Relaxed structures: GaAlP2

Biaxial strain was applied to GaAlP2 in the (0001) plane. Positive strain is tensile. Indices refer to the conventional cell of the ordered crystal (R3m). On the cubic axes of the simpler crystal in which Al and Ga aren't told apart, (0001) is of the type {111}. The atoms and the rest of the lattice relaxed, so that the only stress is the imposed one.

GaAlP2 (R3m), relaxed in N12 (VASP):
{"group": "R3m", "cell": {"a": 3.826, "c": 18.74}, "sites": [["Al", "3a", 0, 0, 0.5003], ["Ga", "3a", 0, 0, 0.0002], ["P", "3a", 0, 0, 0.3755], ["P", "3a", 0, 0, 0.8748]]}

GaAlP2 (R3m), relaxed in r2SCAN+D3(BJ) (GPAW):
{"group": "R3m", "cell": {"a": 3.859, "c": 18.9}, "sites": [["Al", "3a", 0, 0, 0.5004], ["Ga", "3a", 0, 0, 0], ["P", "3a", 0, 0, 0.3756], ["P", "3a", 0, 0, 0.8747]]}

GaAlP2 (R3m), relaxed in HSE06 (VASP):
{"group": "R3m", "cell": {"a": 3.864, "c": 18.928}, "sites": [["Al", "3a", 0, 0, 0.4997], ["Ga", "3a", 0, 0, 0.9999], ["P", "3a", 0, 0, 0.125], ["P", "3a", 0, 0, 0.6247]]}

GaAlP2 (R3m), -0.75% biaxial strain in the (0001) plane, relaxed in r2SCAN (VASP):
{"group": "R3m", "cell": {"a": 3.833, "c": 18.985}, "sites": [["Al", "3a", 0, 0, 0.5001], ["Ga", "3a", 0, 0, 0.9999], ["P", "3a", 0, 0, 0.3755], ["P", "3a", 0, 0, 0.8753]]}

GaAlP2 (R3m), -0.75% biaxial strain in the (0001) plane, relaxed in PBEsol (Quantum ESPRESSO):
{"group": "R3m", "cell": {"a": 3.829, "c": 18.972}, "sites": [["Al", "3a", 0, 0, 0.5], ["Ga", "3a", 0, 0, 0.9999], ["P", "3a", 0, 0, 0.3754], ["P", "3a", 0, 0, 0.8755]]}

GaAlP2 (R3m), -0.75% biaxial strain in the (0001) plane, relaxed in N12 (VASP):
{"group": "R3m", "cell": {"a": 3.797, "c": 18.812}, "sites": [["Al", "3a", 0, 0, 0.5], ["Ga", "3a", 0, 0, 0], ["P", "3a", 0, 0, 0.1249], ["P", "3a", 0, 0, 0.6243]]}

GaAlP2 (R3m), -0.75% biaxial strain in the (0001) plane, relaxed in r2SCAN+D3(BJ) (GPAW):
{"group": "R3m", "cell": {"a": 3.83, "c": 18.973}, "sites": [["Al", "3a", 0, 0, 0.4998], ["Ga", "3a", 0, 0, 0.0002], ["P", "3a", 0, 0, 0.1249], ["P", "3a", 0, 0, 0.6242]]}

GaAlP2 (R3m), -0.75% biaxial strain in the (0001) plane, relaxed in HSE06 (VASP):
{"group": "R3m", "cell": {"a": 3.835, "c": 19.001}, "sites": [["Al", "3a", 0, 0, 0.5001], ["Ga", "3a", 0, 0, 0.9999], ["P", "3a", 0, 0, 0.3755], ["P", "3a", 0, 0, 0.8753]]}

GaAlP2 (R3m), +0.75% biaxial strain in the (0001) plane, relaxed in r2SCAN (VASP):
{"group": "R3m", "cell": {"a": 3.891, "c": 18.853}, "sites": [["Al", "3a", 0, 0, 0.5007], ["Ga", "3a", 0, 0, 0.0003], ["P", "3a", 0, 0, 0.3751], ["P", "3a", 0, 0, 0.8747]]}

GaAlP2 (R3m), +0.75% biaxial strain in the (0001) plane, relaxed in PBEsol (Quantum ESPRESSO):
{"group": "R3m", "cell": {"a": 3.886, "c": 18.827}, "sites": [["Al", "3a", 0, 0, 0.4994], ["Ga", "3a", 0, 0, 0.9996], ["P", "3a", 0, 0, 0.1251], ["P", "3a", 0, 0, 0.6251]]}

GaAlP2 (R3m), +0.75% biaxial strain in the (0001) plane, relaxed in N12 (VASP):
{"group": "R3m", "cell": {"a": 3.855, "c": 18.671}, "sites": [["Al", "3a", 0, 0, 0.4994], ["Ga", "3a", 0, 0, 0.9995], ["P", "3a", 0, 0, 0.1255], ["P", "3a", 0, 0, 0.6247]]}

GaAlP2 (R3m), +0.75% biaxial strain in the (0001) plane, relaxed in r2SCAN+D3(BJ) (GPAW):
{"group": "R3m", "cell": {"a": 3.888, "c": 18.83}, "sites": [["Al", "3a", 0, 0, 0.5007], ["Ga", "3a", 0, 0, 0.0003], ["P", "3a", 0, 0, 0.3753], ["P", "3a", 0, 0, 0.8744]]}

GaAlP2 (R3m), +0.75% biaxial strain in the (0001) plane, relaxed in HSE06 (VASP):
{"group": "R3m", "cell": {"a": 3.893, "c": 18.86}, "sites": [["Al", "3a", 0, 0, 0.5006], ["Ga", "3a", 0, 0, 0.0004], ["P", "3a", 0, 0, 0.3751], ["P", "3a", 0, 0, 0.8747]]}

GaAlP2 (R3m), +1.5% biaxial strain in the (0001) plane, relaxed in r2SCAN (VASP):
{"group": "R3m", "cell": {"a": 3.92, "c": 18.792}, "sites": [["Al", "3a", 0, 0, 0.5009], ["Ga", "3a", 0, 0, 0.0005], ["P", "3a", 0, 0, 0.3749], ["P", "3a", 0, 0, 0.8744]]}

GaAlP2 (R3m), +1.5% biaxial strain in the (0001) plane, relaxed in N12 (VASP):
{"group": "R3m", "cell": {"a": 3.883, "c": 18.605}, "sites": [["Al", "3a", 0, 0, 0.5008], ["Ga", "3a", 0, 0, 0.0007], ["P", "3a", 0, 0, 0.3751], ["P", "3a", 0, 0, 0.8742]]}

GaAlP2 (R3m), +1.5% biaxial strain in the (0001) plane, relaxed in r2SCAN+D3(BJ) (GPAW):
{"group": "R3m", "cell": {"a": 3.917, "c": 18.762}, "sites": [["Al", "3a", 0, 0, 0.501], ["Ga", "3a", 0, 0, 0.0006], ["P", "3a", 0, 0, 0.3751], ["P", "3a", 0, 0, 0.8741]]}

GaAlP2 (R3m), +1.5% biaxial strain in the (0001) plane, relaxed in HSE06 (VASP):
{"group": "R3m", "cell": {"a": 3.922, "c": 18.795}, "sites": [["Al", "3a", 0, 0, 0.5009], ["Ga", "3a", 0, 0, 0.0006], ["P", "3a", 0, 0, 0.3749], ["P", "3a", 0, 0, 0.8744]]}

GaAlP2 (R3m), +1.5% biaxial strain in the (0001) plane, other dimensions held, relaxed in r2SCAN (VASP):
{"group": "R3m", "cell": {"a": 3.92, "c": 18.919}, "sites": [["Al", "3a", 0, 0, 0.5007], ["Ga", "3a", 0, 0, 0.0004], ["P", "3a", 0, 0, 0.3751], ["P", "3a", 0, 0, 0.8746]]}

GaAlP2 (R3m), +1.5% biaxial strain in the (0001) plane, other dimensions held, relaxed in PBEsol (Quantum ESPRESSO):
{"group": "R3m", "cell": {"a": 3.915, "c": 18.898}, "sites": [["Al", "3a", 0, 0, 0.4993], ["Ga", "3a", 0, 0, 0.9996], ["P", "3a", 0, 0, 0.1252], ["P", "3a", 0, 0, 0.6251]]}

GaAlP2 (R3m), +1.5% biaxial strain in the (0001) plane, other dimensions held, relaxed in N12 (VASP):
{"group": "R3m", "cell": {"a": 3.883, "c": 18.741}, "sites": [["Al", "3a", 0, 0, 0.5006], ["Ga", "3a", 0, 0, 0.0005], ["P", "3a", 0, 0, 0.3752], ["P", "3a", 0, 0, 0.8744]]}

GaAlP2 (R3m), +1.5% biaxial strain in the (0001) plane, other dimensions held, relaxed in r2SCAN+D3(BJ) (GPAW):
{"group": "R3m", "cell": {"a": 3.917, "c": 18.9}, "sites": [["Al", "3a", 0, 0, 0.5008], ["Ga", "3a", 0, 0, 0.0004], ["P", "3a", 0, 0, 0.3753], ["P", "3a", 0, 0, 0.8744]]}

GaAlP2 (R3m), +1.5% biaxial strain in the (0001) plane, other dimensions held, relaxed in HSE06 (VASP):
{"group": "R3m", "cell": {"a": 3.922, "c": 18.928}, "sites": [["Al", "3a", 0, 0, 0.5007], ["Ga", "3a", 0, 0, 0.0004], ["P", "3a", 0, 0, 0.3751], ["P", "3a", 0, 0, 0.8746]]}
